Relaxed structures: amorphous Ti57Al30Ta13

A learned potential made each cell by melting and quenching, and DFT then relaxed it at 0 K.

A cell of the glass, with its volume free (Al29Ta13Ti56), relaxed in r2SCAN:
98
Lattice="11.8478 0 0 0 11.8478 0 0 0 11.8478" pbc="T T T"
Al 11.537 0.285 0.322
Ti 1.876 2.027 0.447
Ti 4.37 1.331 0.938
Al 6.106 7.109 0.904
Ti 3.778 5.143 1.202
Ti 8.153 9.662 1.187
Ti 8.963 2.845 1.277
Al 6.207 3.746 1.335
Al 1.329 6.687 1.252
Al 5.176 10.435 1.349
Ta 2.173 11.046 1.307
Ti 6.949 0.718 1.389
Ta 10.451 7.473 1.501
Ti 3.547 8.139 1.596
Ti 8.26 5.527 1.701
Al 11.343 10.058 1.712
Ti 11.385 4.638 1.766
Ta 9.414 0.268 2.383
Ti 11.601 1.856 2.467
Al 1.849 3.582 2.576
Ta 1.36 8.741 3.118
Al 2.431 1.156 3.176
Al 5.731 8.74 3.214
Ta 4.442 3.331 3.276
Ti 5.445 5.975 3.291
Ti 8.093 7.542 3.346
Ti 3.499 10.324 3.547
Ti 7.246 2.139 3.593
Ti 2.655 5.843 3.579
Ti 7.227 10.953 3.566
Al 9.838 9.526 3.709
Al 9.929 5.693 3.777
Ti 5.005 0.759 4.125
Ta 9.801 2.989 4.144
Ti 0.393 11.023 4.102
Ti 7.554 4.844 4.493
Ti 0.406 4.492 4.601
Ti 11.707 7.309 4.788
Ta 3.671 7.883 4.812
Ti 9.773 0.205 5.17
Ti 0.387 1.848 5.172
Ti 2.918 2.948 5.368
Al 6.345 7.432 5.535
Al 2.647 0.005 5.576
Ti 5.716 3.034 5.764
Ti 5.053 10.109 5.815
Ti 7.061 0.422 5.966
Al 7.936 9.709 6.037
Ta 4.497 5.369 6.077
Ti 9.058 7.113 6.175
Ti 1.724 9.277 6.242
Ti 2.028 6.257 6.286
Ta 10.783 9.339 6.301
Al 8.236 2.818 6.538
Ta 10.254 4.714 6.506
Al 0.034 11.621 6.754
Al 4.701 0.877 7.113
Al 1.062 3.751 7.179
Ti 7.166 5.361 7.179
Ti 10.657 2.089 7.372
Ti 11.748 6.913 7.61
Ti 4.378 8.01 7.571
Ti 1.883 1.187 7.835
Al 3.719 3.331 7.998
Ti 9.491 11.122 8.004
Ta 7.138 7.875 8.245
Al 3.226 10.613 8.182
Ti 6.025 10.436 8.332
Ti 6.346 3.302 8.642
Ti 7.427 0.882 8.712
Ti 9.169 5.74 8.846
Al 9.827 8.393 8.834
Ta 0.242 9.912 8.81
Ti 2.274 5.434 9.031
Al 5.039 5.788 8.96
Al 2.097 8.086 9.033
Ti 11.471 4.556 9.293
Ti 11.244 0.742 9.538
Ti 9.038 2.961 9.537
Ti 1.649 2.637 9.745
Ti 4.165 1.143 9.798
Al 8.019 9.956 10.046
Ti 1.718 11.696 10.42
Ti 5.777 8.496 10.452
Ti 11.646 7.019 10.624
Ti 4.181 3.751 10.77
Ti 6.97 5.199 10.786
Ti 3.619 9.801 10.855
Al 6.032 11.368 10.934
Ta 6.665 2.262 10.974
Ti 3.505 6.917 11.011
Ti 10.489 9.845 11.063
Al 8.92 0.499 11.264
Ti 8.487 7.531 11.254
Al 9.731 5.08 11.405
Al 11.204 2.822 11.508
Al 1.479 4.671 11.468
Ti 1.254 8.976 11.636

A cell of the glass, with its volume free (Al29Ta13Ti56), relaxed in r2SCAN:
98
Lattice="11.8677 0 0 0 11.8677 0 0 0 11.8677" pbc="T T T"
Ti 4.221 1.139 0.105
Al 0.662 4.425 0.324
Al 9.834 0.901 0.358
Ti 9.922 8.069 0.471
Al 8.253 5.749 0.625
Ti 6.862 8.296 0.555
Ti 0.857 1.353 0.8
Ti 5.351 5.584 0.954
Al 3.048 3.481 1.103
Ti 10.171 3.557 1.317
Al 2.46 10.693 1.465
Ta 11.405 10.744 1.458
Ta 0.862 8.166 1.621
Ti 4.066 8.178 1.663
Al 7.95 1.89 1.754
Ta 10.735 6.091 1.957
Ti 5.568 2.889 2.132
Ti 5.737 11.832 2.137
Ti 2.29 5.888 2.226
Ti 8.571 11.019 2.451
Ti 3.26 1.27 2.641
Ti 8.003 7.266 2.902
Al 6.246 9.353 2.871
Ti 10.421 1.746 3.047
Ti 1.081 3.179 3.01
Ti 10.358 8.756 3.094
Ta 8.246 4.515 3.169
Al 0.839 0.446 3.437
Ti 5.348 6.182 3.364
Al 0.982 9.661 3.799
Ti 3.667 3.848 3.869
Al 10.881 4.372 4.114
Al 0.353 6.912 4.098
Al 3.766 10.44 4.104
Ti 2.937 7.514 4.258
Ta 8.044 1.573 4.354
Al 5.134 1.534 4.533
Ti 10.443 11.287 4.554
Ti 6.546 11.164 4.769
Al 6.264 3.826 4.865
Ta 8.425 9.169 4.881
Ti 5.375 8.213 5.096
Ti 9.752 6.654 5.188
Al 2.48 1.765 5.287
Ti 1.743 4.802 5.331
Ti 11.769 2.121 5.501
Ti 7.22 6.384 5.584
Ti 8.855 3.934 5.88
Ti 1.405 11.092 5.91
Al 4.336 5.786 6.063
Ti 11.095 9.109 6.123
Ti 3.419 8.993 6.613
Al 9.496 1.509 6.667
Ti 8.481 11.025 6.726
Ti 4.245 11.799 6.713
Ti 6.794 1.61 6.757
Ta 4.367 2.904 6.847
Al 1.163 7.147 6.772
Al 11.252 4.959 6.933
Ti 6.122 9.701 7.134
Al 6.506 4.51 7.442
Ti 8.409 8.288 7.418
Al 1.871 3.34 7.623
Ti 11.138 11.459 7.581
Ta 8.815 5.897 7.949
Ti 1.849 0.678 8.004
Ta 5.776 7.169 8.059
Ti 11.392 2.414 8.237
Ti 1.19 9.665 8.468
Al 8.825 3.391 8.642
Ta 11.008 7.534 8.732
Ta 3.994 4.843 8.813
Al 6.423 11.711 8.818
Al 2.9 7.405 8.876
Ti 9.414 10.018 9.121
Ti 4.047 10.09 9.073
Ti 4.112 1.296 9.181
Ti 0.912 5.298 9.219
Ta 6.398 2.499 9.348
Ti 8.933 0.859 9.394
Al 6.708 9.411 9.838
Ti 6.674 5.392 10.091
Ti 11.559 0.208 10.164
Ti 8.44 7.489 10.203
Ti 1.961 2.704 10.268
Ti 10.123 5.256 10.538
Al 2.269 11.525 10.656
Al 10.975 2.742 10.76
Ti 4.899 7.626 10.78
Al 11.599 9.477 10.818
Ti 4.938 3.597 11.126
Ta 2.922 5.772 11.204
Ti 2.388 8.766 11.22
Ti 8.079 3.257 11.286
Al 0.296 6.869 11.26
Ti 6.89 0.544 11.446
Ti 8.864 10.335 11.608
Ti 4.821 10.255 11.791

A cell of the glass, with its volume free (Al31Ta13Ti58), relaxed in r2SCAN:
102
Lattice="11.992 0 0 0 11.992 0 0 0 11.992" pbc="T T T"
Ti 10.47 11.746 0.146
Ti 6.536 6.352 0.193
Ti 5.266 9.542 0.424
Ta 7.885 1.418 0.523
Al 11.114 6.889 0.493
Ti 0.542 9.364 0.519
Al 3.949 7.254 0.753
Ti 2.953 1.655 0.934
Ti 9.233 4.545 0.947
Ti 7.95 10.371 0.882
Ti 8.54 7.519 1.085
Ti 11.99 4.525 1.34
Ti 5.398 0.287 1.395
Al 10.421 2.066 1.517
Al 2.8 4.333 1.548
Ta 2.959 10.795 1.474
Ti 5.995 3.311 1.652
Ti 0.282 11.867 1.999
Ti 1.596 7.337 2.213
Ti 10.7 9.303 2.158
Al 6.342 7.936 2.514
Al 0.997 2.497 2.713
Al 7.533 5.572 2.835
Ti 9.114 11.7 2.802
Ti 4.479 5.938 3.017
Ti 3.928 8.845 2.955
Ti 10.307 6.387 3.129
Al 6.472 10.543 3.23
Ta 3.708 2.476 3.44
Ti 8.449 2.63 3.354
Al 1.379 9.838 3.456
Ti 10.697 3.824 3.635
Ti 8.669 8.841 3.613
Ti 6.477 1.252 3.711
Ti 1.28 5.172 3.789
Ti 3.984 11.405 4.112
Al 11.059 1.098 4.188
Ti 1.641 0.507 4.43
Al 6.1 3.882 4.356
Al 0.231 7.747 4.607
Ti 10.903 10.344 4.815
Ti 6.274 6.742 5.141
Ta 3.003 7.828 5.233
Al 5.366 9.203 5.191
Ta 3.647 4.784 5.265
Ti 8.767 0.252 5.412
Ti 8.564 4.923 5.409
Ti 1.138 2.95 5.518
Ti 11.221 5.217 5.664
Ta 4.573 2.016 5.847
Al 9.835 7.541 5.75
Al 6.172 11.702 5.926
Al 10.156 2.752 6.117
Ti 7.905 9.35 6.147
Al 1.609 10.297 6.1
Ti 1.411 6.061 6.504
Ti 7.252 2.233 6.618
Ta 11.876 0.527 6.865
Ta 6.15 4.731 6.912
Al 2.512 0.829 6.952
Ti 4.11 10.584 7.1
Ti 11.818 8.632 7.258
Al 9.884 10.747 7.413
Al 3.951 6.212 7.501
Al 8.052 6.63 7.475
Ti 2.817 3.663 7.595
Ti 5.818 8.157 7.739
Ti 9.443 1.3 8.108
Ti 2.567 8.426 8.121
Ti 10.761 6.016 8.168
Ti 11.928 3.239 8.295
Ti 7.198 10.855 8.28
Ta 8.672 4.064 8.396
Ti 4.893 0.761 8.538
Ti 9.401 8.578 8.679
Ta 2.039 10.965 8.874
Ti 5.17 3.547 8.974
Al 1.683 5.711 9.081
Al 6.497 5.897 9.457
Al 11.583 0.843 9.638
Ti 2.32 1.608 9.582
Al 7.32 1.743 9.552
Al 4.682 9.777 9.582
Ti 11.519 10.213 9.553
Ti 0.084 7.697 9.932
Ti 4.112 7.013 10.125
Ta 8.986 11.441 10.189
Ta 9.091 6.258 10.482
Al 7.222 8.66 10.455
Ti 11.523 4.853 10.567
Ti 9.783 2.634 10.703
Ti 2.632 3.76 10.701
Al 6.382 11.589 10.909
Al 7.32 3.898 11.082
Ti 2.524 9.043 11.144
Ti 3.754 11.776 11.141
Ti 5.129 2.117 11.189
Al 9.952 9.011 11.321
Al 1.164 11.709 11.424
Ti 4.752 4.801 11.631
Ti 0.463 2.371 11.717
Ta 1.731 6.143 11.762

A cell of the glass, with its volume free (Al29Ta13Ti56), relaxed in r2SCAN:
98
Lattice="11.853 0 0 0 11.853 0 0 0 11.853" pbc="T T T"
Ti 9.099 1.678 0.401
Al 11.193 6.72 0.466
Ti 5.827 2.984 0.581
Ti 9.595 9.241 0.645
Al 4.379 8.144 0.853
Ti 6.147 5.795 0.982
Ta 7.016 8.788 0.963
Ti 1.773 7.658 1.235
Ta 2.104 0.343 1.445
Ti 10.587 3.957 1.417
Ti 8.74 6.421 1.461
Ti 5.033 10.898 1.622
Ti 3.361 5.003 1.842
Ta 8.672 11.335 2.037
Ti 1.407 2.922 2.097
Al 0.254 10.049 2.056
Al 11.194 0.996 2.198
Ti 8.183 3.635 2.334
Ti 3.913 1.927 2.393
Ti 6.566 1.212 2.81
Ta 0.598 5.494 2.761
Ta 2.963 9.678 2.93
Al 5.595 3.993 3.043
Al 10.879 7.756 3.016
Ti 5.574 7.993 3.173
Al 8.411 8.399 3.273
Al 7.217 5.94 3.702
Al 2.811 6.924 3.721
Ti 6.822 10.409 3.841
Ti 9.202 1.392 3.976
Ti 11.421 3.243 4.124
Ti 9.734 5.338 4.095
Ti 10.094 10.424 4.211
Ti 0.872 11.557 4.243
Ti 4.344 11.657 4.29
Ta 2.681 4.225 4.373
Ta 0.916 8.813 4.6
Ti 2.332 1.677 4.823
Al 4.962 2.528 4.997
Ta 7.636 3.344 5.021
Ti 5.047 5.596 5.21
Ta -0.001 6.058 5.405
Al 4.125 8.478 5.429
Ti 6.953 0.659 5.584
Ti 6.912 8.125 5.601
Ti 9.809 8.143 5.837
Ti 11.109 1.251 6.024
Al 8.063 5.709 6.291
Ti 2.463 10.472 6.309
Al 1.02 3.358 6.433
Ti 2.56 6.228 6.378
Al 5.586 10.443 6.42
Ti 10.095 3.837 6.717
Al 11.429 10.529 6.682
Al 4.44 0.89 6.913
Ti 8.451 10.461 6.988
Ti 3.655 3.675 7.129
Al 0.346 8.082 7.267
Al 8.667 1.397 7.433
Ta 1.757 0.848 7.539
Ti 6.467 3.124 7.523
Al 5.798 5.971 7.785
Ti 10.212 6.375 7.921
Al 2.759 8.367 7.936
Al 0.668 5.299 8.004
Ti 8.01 7.874 8.048
Ti 5.39 8.653 8.234
Ti 11.362 0.89 8.767
Ta 6.455 11.631 8.764
Al 8.13 5.054 8.879
Ti 3.71 10.88 8.852
Ti 3.365 5.687 8.989
Ti 10.318 9.093 9.055
Ti 1.028 10.191 9.121
Ti 4.412 1.981 9.315
Ti 1.589 3.215 9.311
Ti 9.646 2.766 9.496
Ti 0.843 7.078 9.877
Ti 9.155 11.796 9.853
Ti 5.714 4.371 10.048
Al 7.749 9.45 10.144
Al 7.1 2.018 10.157
Ti 10.802 4.937 10.223
Al 3.322 8.178 10.328
Al 1.935 0.673 10.369
Ti 6.075 7.132 10.439
Ti 8.994 7.118 10.672
Al 5.25 9.918 10.846
Al 0.05 9.038 11.33
Ta 11.777 2.387 11.388
Ti 3.813 5.742 11.44
Ta 8.208 4.292 11.505
Ti 4.431 0.646 11.563
Ti 11.424 11.555 11.593
Ti 3.116 2.977 11.666
Al 7.092 11.615 11.728
Ti 1.176 4.888 11.766
Ti 2.428 10.197 11.843

A cell of the glass, with its volume free (Al31Ta13Ti58), relaxed in r2SCAN:
102
Lattice="11.9973 0 0 0 11.9973 0 0 0 11.9973" pbc="T T T"
Ta 10.172 5.035 0.083
Al 5.094 3.906 0.232
Ta 7.767 3.433 0.31
Ti 2.338 1.328 0.477
Ti 3.691 8.608 0.783
Ti 4.944 11.14 0.813
Al 7.305 0.781 0.884
Ti 10.294 2.258 1.046
Ti 11.963 11.843 1.042
Ti 8.019 10.22 1.05
Ti 4.45 6.18 1.37
Al 1.078 9.014 1.377
Al 10.554 9.554 1.392
Al 2.613 3.843 1.731
Ti 4.944 1.744 1.903
Ti 7.468 6.888 2.032
Al 11.904 4.489 2.054
Ti 2.516 11.342 2.301
Ti 1.901 6.596 2.457
Al 9.096 4.724 2.628
Al 5.793 9.328 2.586
Ti 6.228 4.39 2.676
Ti 10.785 7.075 2.722
Ti 0.861 1.708 2.95
Ti 8.115 2.239 2.933
Ti 9.813 11.951 2.903
Ti 8.835 9.016 3.362
Ta 7.267 11.508 3.518
Ti 2.922 8.755 3.563
Al 3.765 5.05 3.736
Ti 10.592 2.667 3.886
Ti 5.343 7.136 3.93
Ta 11.94 9.744 3.865
Al 4.624 11.786 3.877
Ti 3.334 2.327 3.995
Ti 1.284 4.342 4.282
Al 6.039 2.076 4.556
Ti 8.21 6.596 4.802
Al 0.769 7.12 4.814
Al 10.765 5.296 4.857
Ta 2.065 11.608 4.895
Al 11.37 0.319 5.212
Al 6.973 9.24 5.205
Ti 8.387 3.809 5.316
Ti 5.843 4.868 5.323
Ti 4.349 9.445 5.443
Ta 8.738 1.243 5.59
Ta 10.463 8.167 5.6
Ti 1.284 2.162 5.795
Ti 9.213 10.646 5.753
Ta 3.209 6.7 5.893
Ta 1.539 9.31 6.233
Ti 6.327 11.774 6.189
Al 3.314 3.938 6.285
Ti 3.794 1.233 6.513
Ti 10.885 3.049 6.594
Al 5.884 7.445 6.632
Al 0.838 4.953 6.878
Ti 6.182 2.793 7.172
Ti 1.094 0.09 7.415
Al 7.451 5.333 7.421
Al 10.105 5.803 7.36
Ti 8.551 8.315 7.456
Al 3.69 10.779 7.589
Ti 0.599 7.508 7.849
Al 10.965 9.927 7.835
Al 4.846 5.497 7.929
Ti 8.673 2.841 8.025
Ti 10.655 0.713 8.115
Ti 3.601 8.107 8.213
Ti 6.299 9.785 8.223
Ti 8.327 11.783 8.331
Ta 5.575 0.565 8.642
Ti 1.043 2.678 8.716
Al 3.952 2.918 8.672
Ti 2.434 5.426 9
Ti 1.496 10.01 9.051
Ti 6.909 7.265 9.356
Ti 10.476 7.573 9.492
Al 2.877 0.596 9.575
Ti 11.768 5.176 9.631
Ti 6.254 4.056 9.753
Al 8.822 5.243 9.771
Al 8.598 9.515 9.993
Al 7.577 1.7 10.197
Ti 10.178 2.781 10.222
Ta 4.357 10.044 10.21
Ti 0.204 0.6 10.445
Ta 1.843 7.968 10.525
Al 4.4 6.695 10.592
Ti 11.308 9.9 10.736
Al 6.818 11.216 10.731
Ti 2.881 3.433 10.945
Ti 5.01 1.435 11.167
Ti 9.572 0.035 11.311
Ti 0.393 3.259 11.589
Ta 2.185 10.761 11.619
Ti 6.894 5.908 11.662
Ti 6.269 8.565 11.718
Ti 1.831 5.737 11.918
Ti 8.977 7.718 11.945
Al 11.614 7.305 11.995
